Relaxed surfaces of ErZnNiSi2 (P4/nmm)

Miller indices refer to the conventional cell with roughly a = 4.0 Å, c = 9.8 Å. A slab's termination, or an adsorbate's site, needn't be the most stable one. Unless it was free, the lattice is the bulk crystal's, which may come from another functional.

A (112) slab (10 Er, 10 Ni, 20 Si and 10 Zn atoms), relaxed in r2SCAN:
50
Lattice="5.6021 0 0 0 11.3197 0 0 0 26.3036" pbc="T T F"
Si 0 10.427 7.795
Ni 0 4.33 7.929
Zn 1.47 8.516 8.207
Zn 4.132 8.516 8.207
Si 1.604 2.783 8.273
Si 3.998 2.783 8.273
Er 2.801 0.014 8.379
Er 2.801 5.523 8.352
Si 0 6.499 8.456
Ni 0 1.161 8.764
Ni 2.801 3.205 10.239
Si 2.801 9.141 10.287
Si 1.352 1.508 10.633
Si 4.25 1.508 10.633
Er 0 4.206 10.599
Zn 1.324 7.162 10.656
Zn 4.279 7.162 10.656
Er 0 10.126 10.846
Si 2.801 5.188 11.191
Ni 2.801 11.153 11.306
Ni 0 1.781 12.486
Si 0 7.803 12.72
Er 2.801 2.802 13.039
Si 1.443 0.115 13.152
Si 4.159 0.115 13.152
Zn 1.393 5.775 13.152
Zn 4.209 5.775 13.152
Er 2.801 8.748 13.265
Si 0 3.746 13.584
Ni 0 9.769 13.818
Ni 2.801 0.396 14.998
Si 2.801 6.362 15.113
Er 0 1.424 15.458
Zn 1.324 4.387 15.647
Zn 4.279 4.387 15.647
Er 0 7.343 15.704
Si 1.352 10.042 15.67
Si 4.25 10.042 15.67
Si 2.801 2.409 16.017
Ni 2.801 8.345 16.064
Ni 0 10.389 17.54
Si 0 5.05 17.848
Er 2.801 0.216 17.924
Er 2.801 6.027 17.952
Si 1.604 8.767 18.031
Si 3.998 8.767 18.031
Zn 1.47 3.034 18.097
Zn 4.132 3.034 18.097
Ni 0 7.219 18.375
Si 0 1.122 18.508

A (101) slab (6 Er, 6 Ni, 12 Si and 6 Zn atoms), relaxed in r2SCAN:
30
Lattice="3.9613 0 0 0 10.6039 0 0 0 26.1917" pbc="T T F"
Er 0.99 2.079 7.92
Si 2.971 4.139 8.371
Zn 0.99 9.504 8.64
Ni 0.99 5.096 8.92
Si 2.971 0.256 8.969
Si 0.99 7.259 9.531
Ni 2.971 2.316 9.956
Zn 2.971 8.657 10.315
Si 0.99 3.417 10.402
Er 2.971 5.594 11.104
Er 0.99 0.548 11.363
Zn 0.99 7.987 12.04
Si 2.971 2.701 12.198
Ni 0.99 3.821 12.624
Si 2.971 9.383 12.782
Si 0.99 5.906 13.409
Ni 2.971 0.864 13.568
Si 0.99 1.983 13.994
Zn 2.971 7.302 14.152
Er 2.971 4.137 14.829
Er 0.99 9.694 15.088
Si 2.971 1.267 15.79
Zn 0.99 6.631 15.877
Ni 0.99 2.369 16.235
Si 2.971 8.03 16.661
Si 0.99 4.429 17.223
Ni 2.971 10.193 17.272
Zn 2.971 5.785 17.552
Si 0.99 0.545 17.821
Er 2.971 2.606 18.271

A (111) slab (16 Er, 16 Ni, 32 Si and 16 Zn atoms), relaxed in r2SCAN:
80
Lattice="10.6039 0 0 -2.9596 10.8062 0 0 0 26.0558" pbc="T T F"
Si 3.359 2.205 7.873
Si 1.066 10.631 7.877
Si -1.223 5.476 8.024
Si -2.945 10.804 8.098
Er 0.469 3.006 8.476
Er -1.019 8.461 8.469
Ni 2.033 0.552 8.715
Ni 0.769 6.024 8.777
Zn 8.635 1.076 8.912
Zn 8.025 3.626 8.903
Zn 7.267 6.387 8.885
Zn 6.496 8.86 8.899
Ni 3.725 3.878 9.318
Ni 2.236 9.368 9.318
Er 5.623 1.552 9.658
Si 5.832 4.533 9.654
Er 4.075 6.918 9.682
Si 4.382 9.89 9.656
Si 2.65 2.109 10.326
Si 1.951 4.891 10.286
Si 1.219 7.598 10.286
Si 0.406 10.34 10.323
Si 9.387 2.587 10.811
Si 7.929 7.968 10.809
Er 0.5 0.139 11.119
Er -0.909 5.557 11.11
Ni 0.878 3.142 11.379
Ni -0.594 8.554 11.379
Zn 8.003 0.669 11.639
Zn 7.224 3.519 11.627
Zn 6.533 6.076 11.626
Zn 5.758 8.896 11.634
Ni 3.791 1.038 11.994
Ni 2.311 6.44 11.992
Er 4.095 4.019 12.218
Er 2.617 9.436 12.231
Si 4.4 7.018 12.549
Si 5.885 1.608 12.565
Si 1.962 1.994 13.036
Si 1.243 4.692 13.02
Si 0.503 7.397 13.018
Si -0.257 10.095 13.038
Si 7.924 5.078 13.491
Si 6.45 10.475 13.506
Er 9.714 2.667 13.838
Er 8.232 8.057 13.824
Ni 0.894 0.247 14.064
Ni -0.587 5.649 14.062
Zn 7.276 0.61 14.43
Zn 6.585 3.167 14.429
Zn 5.806 6.018 14.417
Zn 5.091 8.597 14.421
Ni 2.327 3.544 14.677
Ni 0.839 8.939 14.677
Er 4.114 1.129 14.946
Er 2.705 6.547 14.937
Si 4.422 4.1 15.245
Si 2.921 9.525 15.247
Si 0.555 4.577 15.729
Si -0.161 7.152 15.733
Si 1.254 1.795 15.77
Si -0.973 9.895 15.77
Si 7.977 2.153 16.402
Er 8.186 5.135 16.398
Si 6.467 7.603 16.4
Er 6.774 10.574 16.374
Ni -0.521 2.808 16.738
Ni -1.991 8.124 16.738
Zn 5.174 5.61 17.143
Zn 6.541 0.299 17.171
Zn 5.783 3.06 17.153
Zn 4.354 8.633 17.157
Ni 2.436 0.662 17.279
Ni 1.171 6.134 17.341
Er 2.735 3.68 17.58
Er 1.264 9.031 17.587
Si 4.428 1.21 18.032
Si 3.19 6.688 17.958
Si -0.154 4.482 18.183
Si -0.821 6.861 18.179

A (110) slab (8 Er, 8 Ni, 16 Si and 8 Zn atoms), relaxed in r2SCAN:
40
Lattice="5.6021 0 0 0 9.8362 0 0 0 26.4842" pbc="T T F"
Si 0 1.584 7.64
Er 2.801 2.477 7.887
Ni 0 3.771 8.055
Zn 1.441 0.023 8.934
Zn 4.161 0.023 8.934
Si 1.617 4.883 9.102
Si 3.985 4.883 9.102
Si 0 8.257 10.138
Ni 0 6.014 10.284
Er 0 2.585 10.519
Er 2.801 7.266 10.45
Si 2.801 1.434 10.575
Ni 2.801 3.618 10.654
Si 1.36 4.9 11.812
Si 4.242 4.9 11.812
Zn 1.315 9.768 11.815
Zn 4.287 9.768 11.815
Er 0 7.197 13.126
Ni 2.801 6.063 13.172
Si 2.801 8.312 13.178
Si 0 1.524 13.306
Ni 0 3.774 13.312
Er 2.801 2.639 13.358
Zn 1.486 0.068 14.669
Zn 4.116 0.068 14.669
Si 1.441 4.936 14.672
Si 4.161 4.936 14.672
Ni 0 6.218 15.83
Si 0 8.402 15.909
Er 0 2.57 16.034
Er 2.801 7.252 15.965
Ni 2.801 3.822 16.2
Si 2.801 1.579 16.346
Si 1.184 4.953 17.382
Si 4.418 4.953 17.382
Zn 1.36 9.814 17.55
Zn 4.242 9.814 17.55
Ni 2.801 6.065 18.43
Er 0 7.359 18.598
Si 2.801 8.253 18.844
